Relaxed structures from a DFT study of an As dangling bond (backed by one As, one Ga and one In) near the interface of Al2O3 on As-terminated In0.5Ga0.5As(001)

They can include metastable forms and reference structures, such as a clean host or a free molecule. Learned potentials proposed many of the starting structures, and made any amorphous part.

A reaction's end (Al58As56FGa24H5In24O81), relaxed in r2SCAN:
249
Lattice="11.849 0 0 0 11.7451 0 -0.5169 -0.4714 31.2563" pbc="T T T"
As 0.944 0.739 0.229
As 7.962 2.088 0.213
As 4.163 4.716 0.209
As 8.12 7.73 0.266
As 10.662 4.846 0.414
H 5.268 5.742 0.404
As 0.689 6.506 0.511
As 3.493 9.367 0.641
As 9.604 9.694 0.64
In 11.816 2.761 1.561
In 5.811 8.72 1.559
Ga 2.669 11.478 1.606
Ga 8.532 0.01 1.727
In 5.742 2.947 1.668
Ga 2.643 5.715 1.904
Ga 9.016 5.943 1.872
In 11.702 8.616 1.886
As 4.126 1.314 3.011
As 10.091 1.389 3.103
As 7.399 4.415 3.116
As 4.198 7.194 3.186
As 7.268 10.181 3.209
As 1.433 4.116 3.299
As 1.409 10.138 3.302
As 10.149 7.293 3.522
Ga 8.7 2.83 4.574
In 5.668 11.667 4.637
Ga 2.863 2.725 4.673
In 5.725 5.717 4.691
Ga 2.818 8.641 4.673
In 11.597 11.624 4.659
In 11.731 5.644 4.773
Ga 8.661 8.758 4.767
As 1.432 1.295 6.125
As 7.332 1.363 6.081
As 4.137 10.154 6.142
As 4.178 4.204 6.166
As 10.032 4.229 6.158
As 1.465 7.186 6.166
As 7.295 7.229 6.163
As 10.049 10.188 6.201
Ga 8.679 -0.085 7.597
In 5.772 2.772 7.645
In 11.684 2.776 7.592
Ga 2.802 5.7 7.597
Ga 8.68 5.75 7.597
In 5.723 8.701 7.643
In 11.673 8.659 7.606
Ga 2.769 11.586 7.62
As 4.149 1.305 9.098
As 10.067 1.334 9.067
As 1.415 4.269 9.066
As 7.332 4.292 9.098
As 4.134 7.174 9.068
As 10.048 7.205 9.076
As 1.412 10.126 9.095
As 7.341 10.184 9.081
In 11.661 -0.132 10.54
Ga 2.782 2.805 10.523
Ga 8.724 2.817 10.513
In 11.628 5.707 10.532
Ga 2.765 8.615 10.53
Ga 8.69 8.701 10.542
In 5.767 -0.127 10.595
In 5.701 5.732 10.576
As 1.383 1.389 11.986
As 7.374 1.407 12.024
As 10.068 4.219 12.034
As 1.365 7.163 12.005
As 7.305 7.225 12.005
As 4.181 10.052 11.964
As 10.075 10.16 12.027
As 4.123 4.235 12.058
Ga 2.806 -0.151 13.271
Ga 8.636 5.694 13.401
Ga 8.772 -0.032 13.47
Ga 2.673 5.665 13.484
In -0.202 8.649 13.485
In -0.177 2.81 13.583
In 5.8 2.846 13.558
In 5.731 8.641 13.57
As 4.145 1.239 14.775
As 1.436 10.246 14.773
As 4.02 7.104 14.927
As 9.965 7.116 14.87
As 7.381 10.286 14.874
As 10.088 1.385 15.132
As 1.369 4.254 15.141
As 7.317 4.41 15.072
Ga 8.575 8.642 16.238
Ga 2.886 8.878 16.226
In 5.633 -0.17 16.396
Ga 2.804 2.545 16.381
In 0.045 -0.017 16.485
In 11.458 5.713 16.527
Ga 8.695 2.965 16.552
In 5.524 5.716 16.597
As 0.8 7.92 17.458
As 10.732 9.493 17.467
As 6.562 7.956 17.61
H 8.42 0.332 17.782
As 2.188 0.587 17.787
As 7.31 1.367 17.82
As 4.532 3.539 17.751
As 4.643 9.617 17.843
As 9.893 4.513 18.273
H 0.961 7.839 18.961
H 10.635 9.566 18.963
Al 2.942 3.938 19.429
O 1.338 4.649 19.743
O 6.764 5.861 19.736
O 9.603 11.431 19.772
O -0.033 1.929 19.925
Al -0.225 3.722 19.866
Al 1.554 1.053 20.071
Al 8.554 5.863 20.075
Al 6.689 7.874 20.085
F 10.084 7.115 20.166
O 6.871 9.658 20.197
O 4.524 0.371 20.301
Al 7.442 1.764 20.274
Al 10.388 1.011 20.513
O 9.135 2.306 20.52
O 2.716 2.47 20.587
O 3.741 5.129 20.551
Al 8.307 10.653 20.583
O 6.048 2.809 20.709
Al 5.619 10.869 20.703
Al 4.458 1.975 20.781
Al 5.393 5.723 20.843
O 7.132 0.177 21.03
O 5.211 7.499 21.035
Al 2.068 5.816 21.059
O 8.019 7.361 21.21
O 1.157 -0.152 21.251
O 2.545 7.502 21.405
O 11.136 3.819 21.606
O 8.722 4.931 21.582
O 0.363 6.358 21.652
Al 9.851 8.1 21.683
O -0.298 8.899 21.875
O 9.148 9.781 21.867
Al 9.312 3.326 22.011
Al 3.997 8.355 22.034
O 4.699 10.052 22.039
O 10.519 0.727 22.283
O 6.188 5.166 22.368
Al 1.037 7.826 22.427
Al 0.677 10.383 22.365
O 4.369 2.657 22.503
Al 6.159 3.376 22.456
O 1.95 4.735 22.521
O 7.758 2.529 22.597
Al 0.144 4.964 22.655
Al 7.923 6.108 22.744
Al 2.696 3.209 22.839
O 1.982 9.377 23.022
O 9.534 7.074 23.12
Al 9.756 10.726 23.242
Al 11.375 1.849 23.359
O 1.229 2.384 23.362
Al 4.785 10.975 23.608
O 5.889 0.742 23.737
O 10.051 2.999 23.679
O 4.081 7.726 23.727
O 11.446 10.728 23.826
O 8.479 -0.042 23.968
Al 7.497 1.427 23.959
O 3.536 0.52 24.133
O 1.214 7.309 24.138
O 7.129 7.166 24.159
O 6.093 3.174 24.288
O 8.29 4.93 24.315
Al 4.648 1.945 24.43
O -0.396 5.131 24.351
O 6.134 10.006 24.382
O 9.094 9.403 24.547
O 3.224 3.313 24.644
Al 8.879 7.661 24.649
Al 2.584 8.558 24.589
Al 5.435 7.229 24.741
Al 9.897 4.341 24.871
O 3.766 9.971 24.872
Al 6.696 4.653 25.045
Al 7.732 10.403 24.962
O -0.107 1.425 25.07
O 5.145 5.522 25.238
Al 1.492 2.39 25.254
Al 0.819 6.052 25.349
Al -0.135 -0.291 25.407
Al 3.023 -0.293 25.686
O 7.929 1.66 25.745
Al 3.645 4.644 25.806
O 1.357 10.745 25.948
O 2.49 5.902 25.953
O 9.56 6.93 26.041
Al 5.329 9.852 26.008
O 4.961 1.964 26.25
O 2.455 1.306 26.297
O 0.981 3.695 26.274
O 5.346 8.092 26.306
O 2.248 8.443 26.348
O 9.848 3.48 26.417
O 10.299 -0.01 26.476
Al 9.575 1.667 26.535
O 7.128 10.245 26.603
Al 6.591 2.336 26.707
O 6.834 4.102 26.704
O 0.317 6.689 26.942
O 4.426 11.123 26.885
Al 10.611 7.532 27.282
O 11.163 9.231 27.293
O 3.552 3.863 27.442
Al 1.15 9.555 27.362
Al 3.528 2.046 27.526
Al 2.163 6.982 27.488
Al 1.109 3.653 28.008
Al 5.227 7.614 28.036
Al 10.631 10.811 27.997
O 9.411 1.922 28.318
Al 9.702 3.706 28.253
Al 6.775 4.84 28.306
O 3.851 6.526 28.253
Al 7.7 10.016 28.274
O 6.928 2.026 28.379
O 6.609 6.575 28.411
O 8.412 8.465 28.407
O 0.472 11.133 28.382
O 1.875 2.135 28.631
Al 4.767 11.231 28.647
O 11.352 4.098 28.692
O 8.477 4.9 28.745
O 1.705 5.271 28.729
O 1.788 8.443 28.684
O 9.064 11.107 28.74
O 4.724 9.155 28.775
O 4.475 1.346 28.895
O 10.353 6.752 28.874
Al 3.642 4.886 28.972
O 6.559 11.183 29.01
Al 8.447 6.845 29.092
Al 8.033 0.82 29.169
O 5.454 4.098 29.203
O 2.992 11.04 29.187
Al 1.568 0.461 29.35
Al -0.075 5.721 29.365
Al 3.085 9.275 29.586
Al 5.711 2.356 29.666
H 9.51 9.421 30.467

A reaction's end (Al58As56FGa24H5In24O81), relaxed in r2SCAN:
249
Lattice="11.849 0 0 0 11.7451 0 -0.5169 -0.4714 31.2563" pbc="T T T"
As 0.943 0.752 0.227
As 7.962 2.089 0.21
As 4.166 4.732 0.214
As 8.116 7.737 0.265
As 10.665 4.865 0.419
H 5.271 5.76 0.403
As 0.694 6.523 0.51
As 3.491 9.38 0.645
As 9.599 9.702 0.64
In 11.816 2.776 1.561
In 5.809 8.734 1.562
Ga 2.667 11.494 1.607
Ga 8.53 0.023 1.729
In 5.742 2.963 1.667
Ga 2.642 5.733 1.907
Ga 9.014 5.96 1.875
In 11.7 8.633 1.885
As 4.121 1.334 3.013
As 10.087 1.409 3.104
As 7.396 4.433 3.117
As 4.191 7.216 3.192
As 7.261 10.2 3.212
As 1.427 4.136 3.302
As 1.403 10.159 3.303
As 10.144 7.314 3.524
In 5.66 -0.056 4.64
Ga 8.695 2.851 4.577
Ga 2.857 2.747 4.676
In 5.721 5.738 4.692
Ga 2.808 8.665 4.678
In 11.591 11.646 4.661
In 11.724 5.666 4.776
Ga 8.655 8.781 4.769
As 1.422 1.322 6.128
As 7.321 1.39 6.084
As 4.123 10.183 6.146
As 4.168 4.232 6.169
As 10.021 4.256 6.162
As 1.449 7.215 6.172
As 7.284 7.255 6.164
As 10.04 10.215 6.203
Ga 8.668 -0.057 7.599
In 5.761 2.801 7.649
In 11.674 2.805 7.596
Ga 2.788 5.73 7.598
Ga 8.666 5.779 7.601
In 5.709 8.728 7.643
In 11.658 8.69 7.615
Ga 2.757 11.617 7.626
As 4.131 1.341 9.106
As 10.052 1.367 9.07
As 1.399 4.303 9.068
As 7.316 4.326 9.104
As 4.115 7.207 9.068
As 10.027 7.238 9.084
As 1.394 10.164 9.103
As 7.325 10.215 9.078
Ga 2.766 2.847 10.532
Ga 8.71 2.853 10.517
In 11.611 5.741 10.536
Ga 2.747 8.649 10.533
Ga 8.663 8.735 10.548
In 5.755 -0.093 10.592
In 11.645 -0.09 10.553
In 5.678 5.767 10.578
As 1.362 1.443 11.999
As 7.358 1.441 12.023
As 10.048 4.26 12.04
As 1.344 7.202 12.009
As 7.268 7.265 12.014
As 4.165 10.09 11.959
As 10.054 10.193 12.028
As 4.1 4.282 12.07
Ga 2.788 -0.116 13.264
Ga 8.61 5.738 13.402
Ga 8.756 0.003 13.47
Ga 2.644 5.711 13.501
In 11.616 8.679 13.493
In -0.194 2.873 13.608
In 5.782 2.881 13.555
In 5.688 8.677 13.59
As 4.124 1.282 14.766
As 1.394 10.309 14.752
As 9.939 7.145 14.874
As 7.354 10.331 14.875
As 3.953 7.163 14.967
As 10.065 1.428 15.131
As 7.3 4.439 15.068
As 1.342 4.327 15.181
Ga 8.507 8.664 16.242
Ga 2.835 8.977 16.266
In 5.622 -0.108 16.392
Ga 2.791 2.593 16.376
In 0.009 0.03 16.505
Ga 8.681 2.999 16.553
In 5.498 5.735 16.573
In 11.45 5.824 16.605
As 10.702 9.534 17.412
As 0.642 8.116 17.511
As 6.516 7.972 17.608
As 4.542 3.551 17.736
H 8.429 0.356 17.777
As 2.18 0.614 17.767
As 7.317 1.389 17.824
As 4.64 9.68 17.841
As 9.901 4.51 18.278
H 3.232 6.558 18.359
H 3.208 7.202 18.737
Al 2.962 3.904 19.44
O 1.356 4.615 19.745
O 6.773 5.85 19.729
O 9.655 11.368 19.745
O -0.021 1.904 19.923
Al -0.211 3.697 19.862
Al 1.566 1.029 20.07
Al 8.566 5.844 20.076
Al 6.695 7.844 20.084
F 10.085 7.097 20.166
O 6.89 9.626 20.191
O 4.546 0.343 20.313
Al 7.45 1.748 20.283
Al 10.406 0.967 20.497
O 9.153 2.266 20.51
O 2.733 2.437 20.591
O 3.759 5.073 20.586
Al 8.339 10.616 20.555
O 6.048 2.786 20.713
Al 5.644 10.839 20.701
Al 4.467 1.941 20.806
Al 5.404 5.696 20.843
O 7.165 0.145 21.007
O 5.213 7.473 21.029
Al 2.08 5.788 21.056
O 8.024 7.335 21.214
O 1.173 -0.173 21.251
O 2.559 7.472 21.408
O 11.146 3.794 21.601
O 8.732 4.902 21.578
O 0.372 6.335 21.644
Al 9.868 8.081 21.682
O -0.287 8.876 21.885
O 9.159 9.758 21.862
Al 9.328 3.297 21.997
Al 4.006 8.332 22.036
O 4.72 10.024 22.038
O 10.529 0.696 22.273
O 6.204 5.145 22.367
Al 1.049 7.801 22.422
Al 0.691 10.358 22.362
O 4.378 2.633 22.517
Al 6.171 3.358 22.457
O 1.95 4.71 22.524
O 7.767 2.5 22.579
Al 0.148 4.944 22.649
Al 7.936 6.085 22.741
Al 2.703 3.189 22.844
O 1.999 9.353 23.017
O 9.546 7.051 23.118
Al 9.768 10.708 23.232
Al 11.384 1.818 23.353
O 1.24 2.353 23.363
Al 4.797 10.952 23.605
O 5.902 0.721 23.73
O 10.058 2.97 23.67
O 4.093 7.704 23.729
O -0.391 10.711 23.823
O 8.493 -0.06 23.966
Al 7.51 1.408 23.954
O 3.549 0.498 24.133
O 1.224 7.286 24.134
O 7.14 7.141 24.162
O 6.114 3.152 24.287
O 8.302 4.906 24.31
O -0.39 5.109 24.346
Al 4.659 1.924 24.427
O 6.146 9.987 24.382
O 9.105 9.383 24.542
O 3.232 3.296 24.646
Al 8.889 7.642 24.645
Al 2.594 8.534 24.587
Al 5.447 7.21 24.744
Al 9.907 4.313 24.862
O 3.776 9.949 24.871
Al 6.709 4.636 25.044
Al 7.745 10.386 24.96
O -0.106 1.407 25.072
O 5.155 5.501 25.238
Al 1.495 2.37 25.254
Al 0.827 6.029 25.345
Al -0.128 -0.311 25.406
Al 3.032 -0.313 25.683
O 7.941 1.642 25.742
Al 3.654 4.626 25.806
O 1.365 10.728 25.949
O 2.499 5.883 25.952
O 9.563 6.916 26.042
Al 5.34 9.834 26.007
O 4.97 1.948 26.246
O 2.463 1.287 26.294
O 0.986 3.679 26.272
O 5.357 8.074 26.308
O 2.255 8.425 26.346
O 9.858 3.461 26.412
O 10.306 -0.032 26.476
Al 9.587 1.647 26.531
O 7.139 10.232 26.602
Al 6.601 2.319 26.7
O 6.845 4.086 26.703
O 0.324 6.67 26.936
O 4.436 11.104 26.884
Al 10.62 7.513 27.277
O 11.171 9.213 27.293
O 3.559 3.847 27.442
Al 1.158 9.537 27.36
Al 3.534 2.03 27.523
Al 2.168 6.964 27.487
Al 1.115 3.639 28.006
Al 5.234 7.598 28.038
Al 10.638 10.792 27.997
Al 9.709 3.691 28.246
O 9.419 1.907 28.314
Al 6.782 4.822 28.307
O 3.858 6.51 28.253
Al 7.706 10.004 28.274
O 6.935 2.009 28.374
O 6.615 6.557 28.413
O 8.412 8.452 28.412
O 0.478 11.115 28.384
O 1.882 2.121 28.627
Al 4.774 11.215 28.645
O 11.357 4.083 28.694
O 8.484 4.883 28.744
O 1.709 5.257 28.729
O 1.795 8.426 28.683
O 9.07 11.094 28.74
O 4.729 9.139 28.778
O 4.481 1.33 28.892
O 10.359 6.738 28.871
Al 3.648 4.871 28.973
O 6.565 11.169 29.011
Al 8.452 6.831 29.091
Al 8.041 0.808 29.167
O 5.459 4.08 29.204
O 2.997 11.026 29.183
Al 1.573 0.448 29.347
Al -0.073 5.706 29.368
Al 3.089 9.262 29.586
Al 5.719 2.338 29.659
H 9.507 9.425 30.468

A reaction's end (Al58As56FGa24H5In24O81), relaxed in r2SCAN:
249
Lattice="11.849 0 0 0 11.7451 0 -0.5169 -0.4714 31.2563" pbc="T T T"
As 0.907 0.738 0.229
As 7.946 2.091 0.199
As 4.15 4.75 0.218
As 8.11 7.769 0.26
As 10.645 4.882 0.427
H 5.252 5.782 0.4
As 0.674 6.534 0.504
As 3.454 9.373 0.649
As 9.592 9.735 0.631
In 5.789 8.756 1.549
In 11.801 2.784 1.552
Ga 2.64 11.498 1.608
Ga 8.512 0.042 1.73
In 5.732 2.972 1.654
Ga 2.621 5.753 1.905
Ga 9.001 5.984 1.878
In 11.692 8.651 1.87
As 4.101 1.351 3.006
As 10.069 1.429 3.105
As 7.378 4.451 3.112
As 4.172 7.236 3.192
As 7.24 10.218 3.209
As 1.408 4.15 3.298
As 1.382 10.171 3.312
As 10.13 7.346 3.52
In 5.641 -0.035 4.634
Ga 8.678 2.874 4.574
Ga 2.841 2.766 4.671
In 5.706 5.756 4.686
Ga 2.793 8.682 4.682
In 11.573 11.668 4.662
In 11.708 5.688 4.766
Ga 8.637 8.804 4.767
As 1.406 1.344 6.13
As 7.304 1.411 6.082
As 4.109 10.205 6.149
As 4.152 4.253 6.167
As 10.006 4.28 6.16
As 1.432 7.231 6.174
As 7.269 7.275 6.163
As 10.021 10.238 6.205
Ga 2.743 -0.104 7.626
Ga 8.651 -0.032 7.598
In 5.747 2.823 7.646
In 11.659 2.831 7.596
Ga 2.774 5.75 7.598
Ga 8.653 5.802 7.599
In 5.696 8.75 7.642
In 11.642 8.713 7.611
As 4.119 1.366 9.108
As 10.034 1.392 9.071
As 1.386 4.327 9.073
As 7.304 4.346 9.104
As 4.1 7.23 9.069
As 10.013 7.263 9.085
As 1.378 10.186 9.102
As 7.311 10.238 9.082
In 11.631 -0.064 10.549
Ga 2.754 2.87 10.535
Ga 8.695 2.876 10.522
In 11.6 5.771 10.537
Ga 2.73 8.671 10.532
Ga 8.654 8.761 10.549
In 5.741 -0.071 10.595
In 5.666 5.788 10.574
As 1.349 1.464 11.999
As 7.346 1.461 12.033
As 10.044 4.283 12.041
As 1.326 7.234 12.019
As 7.253 7.291 12.01
As 4.144 10.115 11.961
As 10.049 10.216 12.034
As 4.089 4.308 12.074
Ga 2.767 -0.094 13.272
Ga 8.606 5.77 13.385
Ga 8.755 0.026 13.473
Ga 2.63 5.739 13.501
In 11.618 8.722 13.517
In -0.193 2.899 13.613
In 5.759 2.895 13.561
In 5.67 8.699 13.584
As 4.085 1.304 14.78
As 1.396 10.347 14.797
As 9.929 7.172 14.877
As 7.341 10.348 14.865
As 7.295 4.473 15.045
As 3.923 7.205 14.972
As 10.097 1.426 15.138
As 1.358 4.341 15.189
Ga 8.489 8.682 16.233
Ga 2.793 8.985 16.33
In 5.59 -0.109 16.367
Ga 2.783 2.595 16.437
Ga 8.68 3.004 16.48
In 5.452 5.73 16.533
In 0.066 0.078 16.584
In 11.493 5.875 16.575
As 10.71 9.55 17.378
As 6.48 7.963 17.554
As 0.641 8.124 17.614
H 8.398 0.384 17.718
As 7.289 1.423 17.746
As 4.582 3.539 17.733
As 2.198 0.683 17.931
As 4.652 9.698 17.876
As 10.019 4.452 18.236
H 3.252 6.526 18.334
H 3.161 7.183 18.677
Al 3.037 3.873 19.485
O 9.586 11.304 19.612
Al -0.113 3.619 19.838
O 1.431 4.581 19.752
O 6.907 5.855 19.818
O -0.041 1.786 19.925
Al 6.922 7.775 19.948
Al 8.669 5.655 19.968
Al 7.404 1.729 20.188
O 6.893 9.546 20.171
O 4.437 0.301 20.405
Al 1.512 0.896 20.36
Al 10.297 0.929 20.351
O 9.1 2.25 20.437
O 8.791 7.443 20.379
F 1.022 10.759 20.433
O 3.866 5.125 20.516
Al 8.286 10.587 20.474
Al 5.58 10.764 20.604
O 2.76 2.483 20.745
O 6.044 2.743 20.741
O 7.095 0.114 20.862
Al 4.465 1.898 20.907
Al 5.499 5.685 20.878
Al 2.16 5.833 21.035
O 5.457 7.453 21.106
O 2.614 7.53 21.351
O 11.206 3.748 21.528
O 8.81 4.831 21.545
O 0.442 6.233 21.69
Al 9.796 8.198 21.716
O 11.48 8.82 21.811
O 9.044 9.816 21.871
Al 9.427 3.181 21.992
Al 4.117 8.277 22.009
O 4.733 9.988 22.013
O 1.115 0.583 22.137
O 10.4 0.605 22.117
Al 0.694 10.504 22.256
O 6.306 5.063 22.382
Al 1.024 7.822 22.357
Al 6.223 3.27 22.508
O 2.257 4.885 22.537
O 7.831 2.457 22.611
O 4.447 2.634 22.591
Al 0.393 4.705 22.697
Al 2.779 3.268 22.821
Al 8.009 5.71 22.883
O 1.921 9.425 22.941
Al -0.139 1.634 23.048
O 9.144 7.101 22.994
Al 9.743 10.896 23.081
O 1.099 2.945 23.337
O 10.238 2.782 23.602
Al 4.799 10.955 23.575
O 5.927 0.728 23.748
O 4.068 7.692 23.715
O 11.353 10.625 23.741
O 8.487 -0.079 24.019
Al 7.535 1.411 24.015
O 3.569 0.514 24.135
O 1.174 7.392 24.102
O 6.178 3.17 24.349
O 8.436 4.696 24.313
O -0.365 5.122 24.311
O 6.12 9.951 24.346
O 7.032 6.712 24.446
Al 4.679 1.927 24.465
Al 2.529 8.611 24.534
O 8.98 9.249 24.589
O 0.272 1.207 24.739
O 3.212 3.226 24.669
Al 8.747 7.547 24.7
Al 10.073 4.1 24.805
Al 5.289 7.096 24.828
O 3.756 9.958 24.827
Al 7.717 10.334 24.936
Al 6.728 4.762 25.067
Al 1.53 2.37 25.237
Al -0.089 -0.375 25.279
O 5.019 5.404 25.29
Al 0.748 6.157 25.295
Al 3.019 -0.312 25.671
O 7.926 1.627 25.794
Al 3.542 4.571 25.835
O 2.38 5.827 25.932
O 1.371 10.657 25.898
O 9.558 6.863 26.032
Al 5.308 9.811 25.973
O 2.468 1.257 26.33
O 4.962 1.966 26.278
O 0.913 3.544 26.325
O 5.297 8.057 26.321
O 2.269 8.389 26.315
O 10.443 0.096 26.419
O 9.905 3.387 26.415
Al 9.534 1.632 26.598
O 7.084 10.211 26.577
Al 6.588 2.391 26.686
O 6.87 4.152 26.712
O 0.28 6.723 26.925
O 4.412 11.066 26.879
O 11.148 9.242 27.234
Al 10.558 7.548 27.271
Al 1.151 9.505 27.322
O 3.483 3.818 27.477
Al 2.133 6.94 27.461
Al 3.514 2.001 27.554
Al 10.672 10.837 27.924
Al 1.092 3.597 28.037
Al 5.198 7.594 28.055
O 3.83 6.489 28.229
Al 7.715 9.994 28.217
Al 9.701 3.697 28.25
Al 6.771 4.846 28.327
O 9.389 1.918 28.365
O 6.917 2.03 28.36
O 6.597 6.581 28.444
O 8.45 8.445 28.354
O 0.503 11.09 28.372
O 9.071 11.118 28.615
Al 4.772 11.188 28.64
O 1.875 2.096 28.683
O 11.338 4.083 28.723
O 1.675 5.261 28.721
O 1.783 8.416 28.659
O 8.479 4.898 28.755
O 4.713 9.128 28.806
O 4.482 1.305 28.906
O 10.351 6.755 28.874
Al 3.614 4.866 28.976
O 6.579 11.152 28.993
Al 8.005 0.798 29.143
Al 8.454 6.842 29.094
O 5.435 4.084 29.194
O 3.002 11.017 29.209
Al 1.569 0.421 29.358
Al -0.083 5.72 29.351
Al 5.707 2.341 29.645
Al 3.061 9.254 29.584
H 9.481 9.477 30.455

A reaction's end (Al58As56FGa24H5In24O81), relaxed in r2SCAN:
249
Lattice="11.849 0 0 0 11.7451 0 -0.5169 -0.4714 31.2563" pbc="T T T"
As 0.925 0.741 0.226
As 7.94 2.077 0.242
As 4.132 4.712 0.206
As 8.113 7.742 0.26
As 10.643 4.836 0.403
H 5.238 5.737 0.401
As 0.666 6.503 0.497
As 3.465 9.358 0.641
As 9.596 9.703 0.642
In 11.799 2.759 1.566
In 5.789 8.722 1.559
Ga 2.645 11.473 1.607
Ga 8.518 0.008 1.747
In 5.717 2.944 1.685
Ga 2.618 5.716 1.904
Ga 9.001 5.941 1.861
In 11.689 8.613 1.886
As 4.102 1.308 3.014
As 10.08 1.389 3.111
As 7.383 4.419 3.114
As 4.18 7.192 3.184
As 7.25 10.176 3.212
As 1.414 4.116 3.3
As 1.391 10.136 3.306
As 10.132 7.288 3.515
Ga 8.686 2.833 4.577
In 5.653 11.668 4.642
Ga 2.845 2.725 4.677
In 5.711 5.72 4.694
Ga 2.804 8.641 4.676
In 11.583 11.623 4.67
In 11.715 5.646 4.778
Ga 8.648 8.754 4.769
As 1.419 1.295 6.128
As 7.319 1.365 6.08
As 4.123 10.154 6.143
As 4.166 4.203 6.166
As 10.018 4.23 6.159
As 1.451 7.186 6.167
As 7.282 7.23 6.163
As 10.035 10.182 6.204
Ga 8.665 -0.085 7.6
In 5.761 2.771 7.649
In 11.672 2.778 7.597
Ga 2.79 5.7 7.599
Ga 8.668 5.753 7.6
In 5.712 8.704 7.646
In 11.662 8.657 7.615
Ga 2.758 11.586 7.624
As 4.139 1.302 9.1
As 10.056 1.332 9.065
As 1.406 4.268 9.067
As 7.324 4.293 9.097
As 4.124 7.176 9.066
As 10.037 7.203 9.082
As 1.405 10.125 9.098
As 7.328 10.185 9.084
In 11.649 -0.134 10.542
Ga 2.773 2.803 10.527
Ga 8.717 2.819 10.513
In 11.62 5.702 10.54
Ga 2.761 8.615 10.537
Ga 8.683 8.707 10.548
In 5.749 -0.134 10.605
In 5.693 5.736 10.574
As 1.379 1.379 11.985
As 7.363 1.407 12.014
As 10.072 4.203 12.04
As 1.357 7.166 12.001
As 7.295 7.227 12.001
As 4.173 10.043 11.985
As 10.069 10.164 12.031
As 4.115 4.242 12.054
Ga 2.787 -0.164 13.291
Ga 8.651 5.707 13.385
Ga 8.758 -0.02 13.47
In 5.785 2.839 13.547
Ga 2.665 5.672 13.483
In -0.204 8.651 13.493
In -0.17 2.786 13.597
In 5.741 8.638 13.595
As 4.127 1.246 14.777
As 1.407 10.252 14.807
As 3.997 7.114 14.938
As 9.951 7.138 14.857
As 7.409 10.276 14.875
As 7.322 4.41 15.04
As 10.117 1.342 15.139
As 1.384 4.24 15.138
In 5.638 -0.18 16.35
Ga 8.744 8.764 16.306
Ga 2.872 8.9 16.259
Ga 2.784 2.515 16.413
Ga 8.694 2.93 16.469
In 11.492 5.757 16.461
In -0.09 -0.212 16.613
In 5.533 5.707 16.557
As 0.699 7.995 17.436
As 6.573 7.974 17.511
H 8.427 0.331 17.738
As 2.122 0.572 17.789
As 7.318 1.367 17.771
As 4.555 3.511 17.754
As 4.678 9.636 17.846
As 10.632 9.465 17.879
As 9.971 4.507 18.245
H 3.462 6.511 18.289
H 3.386 7.181 18.611
F 1.065 7.569 19.166
Al 3.003 3.955 19.449
O 9.61 -0.248 19.743
O 1.391 4.653 19.734
O 6.864 5.907 19.825
Al -0.176 3.748 19.858
Al 6.909 7.852 19.912
O -0.01 1.962 19.956
Al 8.62 5.719 19.973
Al 1.568 1.063 20.084
Al 7.459 1.752 20.203
O 6.934 9.627 20.184
O 4.527 0.361 20.317
O 8.768 7.493 20.398
Al 10.399 1.051 20.5
O 9.13 2.338 20.519
Al 8.333 10.671 20.521
O 2.741 2.497 20.641
O 3.807 5.161 20.565
Al 5.633 10.835 20.643
O 6.09 2.803 20.709
Al 4.492 1.971 20.77
Al 5.455 5.759 20.878
O 7.134 0.174 20.964
Al 2.083 5.89 20.982
O 5.445 7.529 21.087
O 1.142 -0.103 21.294
O 2.639 7.522 21.451
O 11.137 3.872 21.585
O 8.732 4.965 21.599
O 0.354 6.411 21.612
Al 9.857 8.245 21.658
O -0.309 8.914 21.864
O 9.126 9.869 21.882
Al 9.334 3.332 22.014
Al 4.139 8.326 22.028
O 4.737 10.045 22.024
O 10.497 0.747 22.279
O 6.233 5.144 22.404
Al 1.078 7.864 22.397
Al 0.656 10.415 22.379
O 4.404 2.672 22.499
Al 6.173 3.344 22.461
O 1.973 4.786 22.464
O 7.79 2.561 22.641
Al 0.181 5 22.624
Al 2.706 3.234 22.741
Al 7.92 5.909 22.919
O 9.286 7.167 22.986
O 1.937 9.414 23.046
Al 9.738 10.851 23.22
Al 11.412 1.853 23.336
O 1.238 2.443 23.306
Al 4.792 10.987 23.586
O 5.888 0.758 23.741
O 10.097 3.006 23.674
O 4.109 7.732 23.735
O 11.411 10.745 23.827
O 8.473 0.027 24.009
Al 7.473 1.485 24.009
O 3.531 0.525 24.118
O 1.23 7.312 24.102
O 7.093 7.071 24.229
O 6.111 3.163 24.31
O 11.445 5.174 24.317
Al 4.631 1.954 24.429
O 8.311 4.862 24.382
O 6.136 10.02 24.375
O 9.061 9.444 24.532
O 3.219 3.317 24.613
Al 8.814 7.721 24.622
Al 2.582 8.576 24.57
Al 5.401 7.194 24.794
Al 9.957 4.302 24.899
O 3.769 9.979 24.858
O -0.033 1.411 25.017
Al 7.72 10.454 24.964
Al 6.68 4.633 25.11
Al 1.524 2.403 25.208
O 5.121 5.489 25.275
Al 0.82 6.083 25.322
Al -0.13 -0.277 25.405
Al 3.02 -0.287 25.674
O 7.897 1.668 25.804
Al 3.606 4.624 25.81
O 2.481 5.908 25.943
O 1.357 10.747 25.943
O 9.575 6.966 25.958
Al 5.321 9.858 25.996
O 0.979 3.697 26.239
O 2.456 1.313 26.282
O 4.938 1.978 26.257
O 5.337 8.1 26.325
O 2.243 8.444 26.331
O 9.859 3.46 26.447
O 10.316 0.039 26.485
Al 9.527 1.669 26.598
O 7.114 10.266 26.601
Al 6.555 2.328 26.763
O 6.823 4.092 26.755
O 0.302 6.706 26.91
O 4.416 11.121 26.884
Al 10.592 7.546 27.243
O 11.148 9.247 27.267
Al 1.141 9.557 27.347
Al 3.501 2.039 27.536
O 3.514 3.859 27.451
Al 2.15 6.984 27.478
Al 1.103 3.66 27.978
Al 10.625 10.82 27.993
Al 5.211 7.621 28.055
Al 9.693 3.709 28.3
Al 6.758 4.846 28.35
O 3.839 6.529 28.253
Al 7.69 10.019 28.265
O 9.378 1.933 28.37
O 6.897 2.018 28.428
O 6.593 6.581 28.428
O 8.404 8.464 28.374
O 0.464 11.129 28.379
O 1.851 2.133 28.618
O 11.353 4.106 28.683
O 1.687 5.292 28.703
O 1.771 8.443 28.669
O 9.05 11.114 28.726
Al 4.75 11.22 28.65
O 8.466 4.912 28.762
O 10.343 6.758 28.836
O 4.703 9.16 28.788
O 4.452 1.34 28.902
Al 3.619 4.892 28.977
O 6.545 11.171 29.019
Al 8.442 6.858 29.097
Al 8.001 0.807 29.209
O 5.426 4.097 29.219
O 2.973 11.039 29.187
Al -0.083 5.734 29.347
Al 1.55 0.461 29.351
Al 3.058 9.276 29.589
Al 5.669 2.354 29.703
H 9.507 9.432 30.47
